Relaxed surfaces of CrTi3Si2Co6 (P3m1)

Miller indices refer to the conventional cell with roughly a = 4.8 Å, c = 7.5 Å. A slab's termination, or an adsorbate's site, needn't be the most stable one. Unless it was free, the lattice is the bulk crystal's, which may come from another functional.

A (0001) slab (12 Co, 2 Cr, 4 Si and 6 Ti atoms, net moment 9.1 μB), relaxed in r2SCAN with the first 8 atoms held:
24
Lattice="4.7401 0 0 -2.37 4.105 0 0 0 28.3" pbc="T T F"
Si 0 0 11.61
Ti 2.37 1.368 12.15
Co 0 1.411 13.417
Co -1.148 3.4 13.417
Co 1.148 3.4 13.417
Ti 2.37 1.368 14.883
Si 0 0 15.239
Cr 0 2.737 15.687
Si 0 0 7.723
Ti 2.37 1.368 7.738
Cr 0 2.737 8.211
Co 1.192 0.688 9.717
Co 3.548 0.688 9.717
Co 2.37 2.729 9.717
Ti 0 2.737 11.014
Co 1.213 0.7 17.186
Co 3.527 0.7 17.186
Co 2.37 2.704 17.186
Ti 0 2.737 18.454
Si 0 0 19.055
Ti 2.37 1.368 19.754
Co 0 1.387 20.92
Co -1.169 3.412 20.92
Co 1.169 3.412 20.92

A (0001) slab (12 Co, 2 Cr, 4 Si and 6 Ti atoms, net moment 14.9 μB), relaxed in r2SCAN with the first 8 atoms held:
24
Lattice="4.7401 0 0 -2.37 4.105 0 0 0 28.2508" pbc="T T F"
Ti 2.37 1.368 12.564
Si 0 0 12.921
Cr 0 2.737 13.368
Co 1.209 0.698 14.883
Co 3.531 0.698 14.883
Co 2.37 2.709 14.883
Ti 0 2.737 16.221
Si 0 0 16.825
Co 1.203 0.694 7.501
Co 3.537 0.694 7.501
Co 2.37 2.716 7.501
Ti 0 2.737 8.713
Si 0 0 9.367
Ti 2.37 1.368 9.819
Co 0 1.418 11.116
Co -1.142 3.396 11.116
Co 1.142 3.396 11.116
Ti 2.37 1.368 17.35
Co 0 1.402 18.621
Co -1.156 3.404 18.621
Co 1.156 3.404 18.621
Ti 2.37 1.368 19.902
Si 0 0 20.521
Cr 0 2.737 20.781

A (10-11) slab (18 Co, 3 Cr, 6 Si and 9 Ti atoms, net moment 15.1 μB), relaxed in r2SCAN with the first 14 atoms held:
36
Lattice="4.7401 0 0 2.37 8.5789 0 0 0 25.1395" pbc="T T F"
Co 2.37 3.695 10.58
Si 2.37 1.434 10.955
Ti 4.74 4.962 11.319
Co 4.74 7.639 11.251
Ti 4.74 0.249 11.867
Co 1.148 2.682 12.438
Co 3.592 2.682 12.438
Si 2.37 4.62 12.691
Co 3.579 6.677 13.017
Co 5.901 6.677 13.017
Ti 2.37 0.597 13.616
Cr 4.74 4.358 14.106
Co 4.74 1.731 14.185
Si 2.37 8.048 14.559
Si 4.74 3.376 7.435
Co 4.74 1.202 7.761
Ti 2.37 6.912 8.005
Ti 2.37 2.429 8.362
Co 3.545 4.706 8.79
Co 5.935 4.706 8.79
Si 4.74 6.63 9.196
Co 1.191 0.074 9.355
Co 3.549 0.074 9.355
Ti 4.74 2.446 10.047
Cr 2.37 6.367 10.536
Ti 2.37 3.069 14.926
Co 2.37 5.67 14.866
Ti 4.74 6.825 15.351
Co 1.225 0.673 16.157
Co 3.515 0.673 16.157
Si 4.74 2.678 16.336
Co 3.57 4.768 16.655
Co 5.91 4.768 16.655
Ti 2.37 7.182 17.038
Cr 2.37 2.454 17.575
Co 4.74 7.623 17.574

A (10-12) slab (24 Co, 4 Cr, 8 Si and 12 Ti atoms, net moment 20.1 μB), relaxed in r2SCAN with the first 18 atoms held:
48
Lattice="4.7401 0 0 0 11.1423 0 0 0 25.4681" pbc="T T F"
Co 2.37 2.343 10.927
Ti 0 6.057 10.886
Si 0 10.162 11.313
Si 2.37 4.684 11.414
Co 2.37 6.945 11.792
Ti 0 3.268 11.894
Co 1.209 0.861 12.287
Co 3.531 0.861 12.287
Cr 2.37 9.456 12.568
Ti 0 7.905 12.901
Co 1.148 5.386 13.222
Co 3.592 5.386 13.222
Ti 2.37 3.032 13.662
Co 0 10.46 13.703
Si 2.37 7.138 14.088
Si 0 1.66 14.19
Co 0 3.92 14.567
Ti 2.37 0.243 14.67
Co 1.209 0.376 7.725
Co 3.531 0.376 7.725
Ti 0 2.84 7.651
Co 0 5.512 8.3
Ti 2.37 9.031 8.28
Si 2.37 2.16 8.616
Si 0 7.712 8.591
Co 0 10.007 8.923
Ti 2.37 6.277 9.224
Co 1.171 3.919 9.494
Co 3.569 3.919 9.494
Cr 0 1.383 9.863
Ti 2.37 10.952 10.152
Co 1.223 8.442 10.419
Co 3.518 8.442 10.419
Co 1.17 8.998 15.053
Co 3.57 8.998 15.053
Cr 0 6.434 15.312
Ti 2.37 4.931 15.664
Co 1.214 2.322 16.059
Co 3.527 2.322 16.059
Ti 0 0.074 16.419
Co 2.37 7.463 16.486
Si 0 4.083 16.871
Si 2.37 9.754 17.041
Ti 0 8.276 17.234
Co 2.37 0.843 17.334
Co 1.197 5.894 17.701
Co 3.543 5.894 17.701
Cr 2.37 3.458 18.017

A (01-12) slab (24 Co, 4 Cr, 8 Si and 12 Ti atoms, net moment 28.2 μB), relaxed in r2SCAN with the first 18 atoms held:
48
Lattice="4.7401 0 0 0 11.1423 0 0 0 25.7183" pbc="T T F"
Ti 0 1.752 10.886
Co 2.37 5.357 11.047
Si 0 8.666 11.448
Si 2.37 3.001 11.549
Co 2.37 0.73 11.938
Cr 0 4.312 12.145
Co 1.209 6.838 12.406
Co 3.531 6.838 12.406
Ti 2.37 9.266 12.818
Ti 0 11.047 12.901
Co 1.148 2.289 13.369
Co 3.592 2.289 13.369
Ti 2.37 4.777 13.662
Co 0 8.381 13.822
Si 2.37 0.548 14.223
Si 0 6.026 14.324
Co 0 3.755 14.713
Cr 2.37 7.337 14.92
Ti 0 4.897 7.703
Co 1.165 7.291 7.87
Co 3.575 7.291 7.87
Ti 2.37 9.735 8.31
Co 0 2.214 8.392
Si 2.37 5.545 8.714
Si 0 11.12 8.769
Co 0 8.84 9.077
Cr 2.37 1.269 9.423
Co 1.188 3.75 9.579
Co 3.552 3.75 9.579
Ti 0 6.197 10.078
Ti 2.37 8.024 10.182
Co 1.216 10.393 10.596
Co 3.524 10.393 10.596
Co 1.173 9.842 15.167
Co 3.567 9.842 15.167
Ti 0 1.101 15.565
Ti 2.37 2.849 15.624
Co 1.216 5.353 16.219
Co 3.524 5.353 16.219
Ti 0 7.69 16.419
Co 2.37 0.301 16.636
Si 0 3.597 16.984
Si 2.37 9.153 17.123
Co 2.37 6.941 17.502
Cr 0 10.414 17.582
Co 1.18 1.829 17.84
Co 3.56 1.829 17.84
Ti 2.37 4.197 18.075

A (01-11) slab (18 Co, 3 Cr, 6 Si and 9 Ti atoms, net moment 18.3 μB), relaxed in r2SCAN with the first 12 atoms held:
36
Lattice="4.7401 0 0 -2.37 8.5789 0 0 0 24.8603" pbc="T T F"
Ti 0 5.487 10.955
Co 0 8.238 10.966
Si 2.37 1.934 11.332
Co 2.37 4.325 11.619
Ti 2.37 7.145 11.609
Cr 0 2.981 12.32
Co 1.148 0.671 12.823
Co 3.592 0.671 12.823
Si 0 7.326 13.069
Co -1.209 5.287 13.385
Co 1.209 5.287 13.385
Ti 2.37 2.931 13.906
Co 2.37 6.156 7.364
Ti 2.37 3.518 7.602
Si 0 0.013 7.755
Co 0 2.296 7.998
Ti 0 5.33 8.113
Cr 2.37 1.003 8.748
Co -1.14 7.292 9.176
Co 1.14 7.292 9.176
Si 2.37 5.358 9.532
Co 1.151 3.309 9.754
Co 3.589 3.309 9.754
Ti 0 0.988 10.325
Ti 2.37 7.467 14.528
Co 0 1.615 14.603
Si 0 3.889 14.83
Ti 2.37 0.487 15.316
Co 0 6.255 15.258
Cr 2.37 4.963 15.822
Co 1.255 2.735 16.465
Co 3.485 2.735 16.465
Si 0 0.773 16.703
Co -1.225 7.276 16.869
Co 1.225 7.276 16.869
Ti 0 4.728 17.276

A (11-22) slab (36 Co, 6 Cr, 12 Si and 18 Ti atoms, net moment 37.8 μB), relaxed in r2SCAN with the first 26 atoms held:
72
Lattice="8.21 0 0 0 8.9002 0 0 0 26.726" pbc="T T F"
Co 1.411 2.28 11.352
Co 2.709 6.745 11.362
Ti 5.473 3.521 12.133
Ti 6.842 7.878 12.074
Co 3.4 1.668 12.324
Si 0 3.822 12.323
Co 0.698 6.127 12.345
Co 7.505 1.629 12.386
Co 4.803 6.101 12.385
Si 4.105 8.389 12.396
Cr 2.737 4.201 12.561
Ti 1.368 8.845 12.683
Co 5.516 1.017 13.358
Co 6.814 5.483 13.368
Ti 1.368 2.258 14.139
Ti 2.737 6.615 14.08
Co 7.505 0.406 14.33
Si 4.105 2.56 14.329
Co 3.4 0.367 14.392
Co 0.698 4.839 14.391
Co 4.803 4.865 14.351
Si 0 7.126 14.402
Cr 6.842 2.938 14.567
Ti 5.473 7.583 14.689
Co 2.709 4.221 15.374
Co 1.411 8.655 15.364
Co 2.709 0.442 7.545
Ti 6.827 1.538 8.265
Si 4.144 2.123 8.309
Ti 5.566 5.959 8.297
Co 7.836 4.229 8.412
Co 3.145 4.305 8.365
Si 0.022 6.475 8.385
Co 4.728 8.707 8.416
Co 0.725 8.752 8.381
Cr 2.669 6.804 8.596
Ti 1.46 2.364 8.763
Co 5.539 3.663 9.201
Co 6.792 8.042 9.289
Ti 2.725 0.24 10.104
Ti 1.37 4.785 10.19
Co 7.486 2.922 10.25
Si 4.103 5.1 10.33
Co 4.8 7.388 10.309
Si 8.197 0.728 10.421
Co 3.449 2.897 10.374
Co 0.684 7.389 10.434
Cr 6.848 5.476 10.572
Ti 5.437 1.156 10.692
Ti 5.426 1.037 16.132
Ti 6.82 5.313 16.054
Si 8.167 1.336 16.324
Co 0.658 3.604 16.35
Co 3.424 8.034 16.329
Co 4.779 3.574 16.418
Si 4.092 5.858 16.362
Co 7.532 7.984 16.437
Cr 2.712 1.663 16.533
Ti 1.383 6.297 16.676
Co 5.551 7.306 17.446
Co 6.744 2.964 17.498
Ti 2.669 4.055 17.919
Ti 1.419 8.693 18.001
Co 0.825 2.227 18.288
Co 4.603 2.243 18.266
Si 4.138 8.881 18.339
Co 3.369 6.675 18.4
Co 7.6 6.804 18.421
Cr 6.834 0.461 18.461
Si 8.151 4.491 18.453
Ti 5.458 5.186 18.535
Co 1.415 6.07 19.19

A (10-13) slab (30 Co, 5 Cr, 10 Si and 15 Ti atoms, net moment 27.3 μB), relaxed in r2SCAN with the first 20 atoms held:
60
Lattice="4.7401 0 0 2.37 14.4363 0 0 0 25.1497" pbc="T T F"
Ti 2.37 11.471 10.619
Co 2.37 0.663 11.225
Si 4.74 3.913 11.374
Co 2.37 7.248 11.634
Ti 4.74 10.9 12.308
Co 3.518 13.295 12.329
Co 5.962 13.295 12.329
Ti 4.74 1.392 12.498
Cr 2.37 2.979 12.469
Si 2.37 9.452 12.562
Co 1.209 5.532 12.683
Co 3.531 5.532 12.683
Ti 4.74 7.969 12.761
Co 2.37 11.598 13.367
Si 2.37 0.411 13.516
Co 4.74 3.746 13.776
Ti 2.37 7.399 14.45
Co 3.592 9.793 14.471
Co 5.889 9.793 14.471
Cr 2.37 13.913 14.611
Co 2.37 14.271 7.631
Co 1.203 5.957 8.115
Co 3.537 5.957 8.115
Si 4.74 2.03 8.207
Ti 2.37 3.393 8.177
Cr 2.37 10.066 8.365
Co 3.556 12.511 8.445
Co 5.925 12.511 8.445
Ti 4.74 8.453 8.484
Ti 2.37 0.53 8.617
Co 4.74 4.228 9.001
Si 2.37 7.567 9.274
Co 4.74 10.777 9.433
Ti 2.37 14.391 10.13
Co 1.217 2.394 10.159
Co 3.523 2.394 10.159
Ti 2.37 4.923 10.37
Cr 4.74 6.491 10.41
Si 4.74 12.948 10.453
Co 3.579 9.063 10.586
Co 5.901 9.063 10.586
Si 4.74 5.966 14.689
Ti 4.74 12.333 14.651
Co 1.171 2.054 14.815
Co 3.569 2.054 14.815
Ti 2.37 4.477 14.904
Co 4.74 8.099 15.479
Si 2.37 11.275 15.708
Co 2.37 0.276 15.935
Ti 4.74 3.971 16.586
Co 1.212 6.339 16.709
Co 3.528 6.339 16.709
Cr 4.74 10.411 16.696
Ti 4.74 0.953 16.816
Ti 2.37 8.743 16.8
Co 3.564 12.93 16.819
Co 5.916 12.93 16.819
Si 2.37 2.409 16.926
Co 2.37 4.579 17.555
Si 4.74 8.056 17.758

A (01-13) slab (30 Co, 5 Cr, 10 Si and 15 Ti atoms, net moment 27.6 μB), relaxed in r2SCAN with the first 20 atoms held:
60
Lattice="4.7401 0 0 -2.37 14.4363 0 0 0 25.1673" pbc="T T F"
Cr 0 4.884 10.77
Co 2.37 1.33 11.256
Si 2.37 12.525 11.391
Co 0 9.2 11.634
Ti 2.37 5.632 12.17
Ti 0 0.704 12.359
Co 1.148 3.135 12.36
Co 3.592 3.135 12.36
Si 0 6.986 12.58
Ti 0 13.377 12.62
Co -1.161 10.916 12.683
Co 1.161 10.916 12.683
Cr 2.37 8.386 12.912
Co 0 4.831 13.398
Si 2.37 1.59 13.533
Co 2.37 12.702 13.776
Ti 0 9.134 14.312
Ti 2.37 4.206 14.501
Co 1.222 6.636 14.502
Co 3.518 6.636 14.502
Co 0 2.183 7.522
Ti 0 13.016 8.117
Co -1.194 10.481 8.236
Co 1.194 10.481 8.236
Si 0 0.001 8.275
Co 1.204 3.889 8.415
Co 3.536 3.889 8.415
Ti 2.37 7.988 8.429
Ti 0 6.151 8.505
Cr 2.37 1.401 8.671
Co 2.37 12.257 9.028
Si 0 8.784 9.184
Co 2.37 5.669 9.397
Ti 0 2.115 10.008
Co -1.154 14.067 10.216
Co 1.154 14.067 10.216
Ti 0 11.643 10.255
Si 2.37 3.494 10.456
Co -1.198 7.362 10.583
Co 1.198 7.362 10.583
Ti 2.37 9.856 10.562
Ti 0 2.42 14.748
Si 2.37 10.494 14.66
Co -1.199 14.388 14.815
Co 1.199 14.388 14.815
Cr 0 11.896 14.996
Co 2.37 8.377 15.509
Si 0 5.209 15.764
Co 2.37 1.774 15.935
Ti 2.37 12.56 16.422
Ti 2.37 6.103 16.663
Co -1.171 10.2 16.684
Co 1.171 10.2 16.684
Co 1.187 3.515 16.757
Co 3.554 3.515 16.757
Ti 0 7.833 16.775
Si 0 14.076 16.894
Cr 0 0.931 17.051
Co 0 11.923 17.614
Si 2.37 8.487 17.789

A (20-21) slab (36 Co, 6 Cr, 12 Si and 18 Ti atoms, net moment 32 μB), relaxed in r2SCAN with the first 26 atoms held:
72
Lattice="4.7401 0 0 2.37 15.6152 0 0 0 26.1705" pbc="T T F"
Si 2.37 2.654 10.899
Cr 2.37 14.574 11.311
Co 2.37 0.414 11.736
Co 3.579 8.232 11.696
Co 5.901 8.232 11.696
Ti 4.74 10.802 11.701
Si 2.37 6.155 11.853
Co 2.37 12.036 11.993
Ti 4.74 1.712 12.061
Co 1.148 4.212 12.055
Co 3.592 4.212 12.055
Ti 4.74 13.44 12.42
Si 2.37 9.922 12.88
Cr 4.74 6.227 13.291
Ti 2.37 2.455 13.681
Co 2.37 7.682 13.716
Co 3.579 15.5 13.676
Co 5.901 15.5 13.676
Si 2.37 13.424 13.833
Co 4.74 3.689 13.974
Ti 4.74 8.98 14.041
Co 3.592 11.48 14.035
Co 5.889 11.48 14.035
Ti 2.37 5.092 14.4
Si 4.74 1.575 14.86
Cr 4.74 13.495 15.271
Cr 2.37 0.136 7.496
Co 4.74 1.862 7.825
Si 4.74 7.268 7.923
Co 3.484 9.313 7.866
Co 5.996 9.313 7.866
Ti 2.37 11.857 7.869
Co 4.74 13.271 7.95
Co 1.126 5.196 8.082
Co 3.614 5.196 8.082
Ti 2.37 2.849 8.221
Ti 2.37 14.514 8.567
Si 4.74 11.047 8.851
Cr 2.37 7.303 9.267
Co 1.147 0.989 9.676
Co 3.593 0.989 9.676
Ti 4.74 3.504 9.782
Co 4.74 8.775 9.789
Si 4.74 14.528 9.924
Co 2.37 4.779 9.982
Co 3.514 12.583 10.021
Co 5.966 12.583 10.021
Ti 2.37 10.09 10.08
Ti 4.74 6.186 10.472
Ti 2.37 9.693 15.63
Si 4.74 5.104 15.737
Co 1.2 7.154 15.655
Co 3.54 7.154 15.655
Co 2.37 14.951 15.684
Co 4.74 10.939 15.943
Ti 2.37 0.598 15.96
Co 1.217 3.118 16.09
Co 3.523 3.118 16.09
Ti 2.37 12.414 16.454
Si 4.74 8.762 16.885
Cr 2.37 5.19 17.187
Ti 4.74 1.335 17.607
Co 4.74 6.472 17.675
Si 4.74 12.477 17.73
Co 3.537 14.481 17.656
Co 5.943 14.481 17.656
Ti 2.37 7.814 17.808
Co 3.459 10.457 17.899
Co 6.021 10.457 17.899
Co 2.37 2.697 18.072
Ti 4.74 4.132 18.159
Si 2.37 0.57 18.655

A (11-20) slab (30 Co, 5 Cr, 10 Si and 15 Ti atoms, net moment 30.6 μB), relaxed in r2SCAN with the first 16 atoms held:
60
Lattice="7.533 0 0 0 8.21 0 0 0 26.5376" pbc="T T F"
Co 5.676 0.705 12.077
Co 1.928 3.407 12.138
Co 1.928 7.512 12.09
Co 5.676 4.81 12.151
Si 3.87 0 13.299
Si 7.498 0 13.299
Co 1.928 1.396 13.299
Ti 4.409 2.737 13.299
Ti 7.142 2.737 13.299
Cr 0.413 5.473 13.299
Ti 3.266 5.473 13.299
Co 5.676 6.799 13.299
Co 5.676 4.81 14.447
Co 5.676 0.705 14.521
Co 1.928 3.407 14.46
Co 1.928 7.512 14.508
Co 1.987 3.899 7.499
Co 5.737 4.514 7.455
Co 1.925 7.246 7.516
Co 1.946 1.391 8.48
Si 0.03 0.006 8.602
Si 3.841 0.027 8.562
Ti 4.292 2.709 8.684
Ti 7.22 2.72 8.691
Cr 0.406 5.539 8.672
Ti 3.285 5.56 8.689
Co 5.646 6.78 8.65
Co 5.696 0.769 9.641
Co 1.913 3.393 9.667
Co 5.676 4.755 9.673
Co 1.939 7.495 9.817
Co 5.68 2.699 10.921
Cr 0.41 1.367 10.962
Ti 3.269 1.36 10.964
Si 3.843 4.083 10.966
Si 7.528 4.098 10.968
Co 1.937 5.481 10.996
Ti 4.406 6.863 10.966
Ti 7.15 6.854 10.976
Cr 0.423 1.367 15.631
Ti 3.227 1.355 15.639
Si 0 4.085 15.634
Si 3.848 4.077 15.622
Co 1.932 5.479 15.628
Ti 7.179 6.848 15.6
Ti 4.399 6.859 15.61
Co 5.687 2.699 15.66
Co 5.707 0.76 16.927
Co 5.652 4.809 16.896
Co 1.97 7.418 16.926
Co 1.943 3.455 16.992
Ti 3.282 5.53 17.841
Co 1.972 1.382 17.883
Ti 4.316 2.684 17.875
Ti 7.183 2.675 17.855
Cr 0.386 5.492 17.867
Si 0.05 8.191 17.884
Si 3.853 8.203 17.927
Co 5.662 6.805 18.008
Co 5.678 4.406 19.035
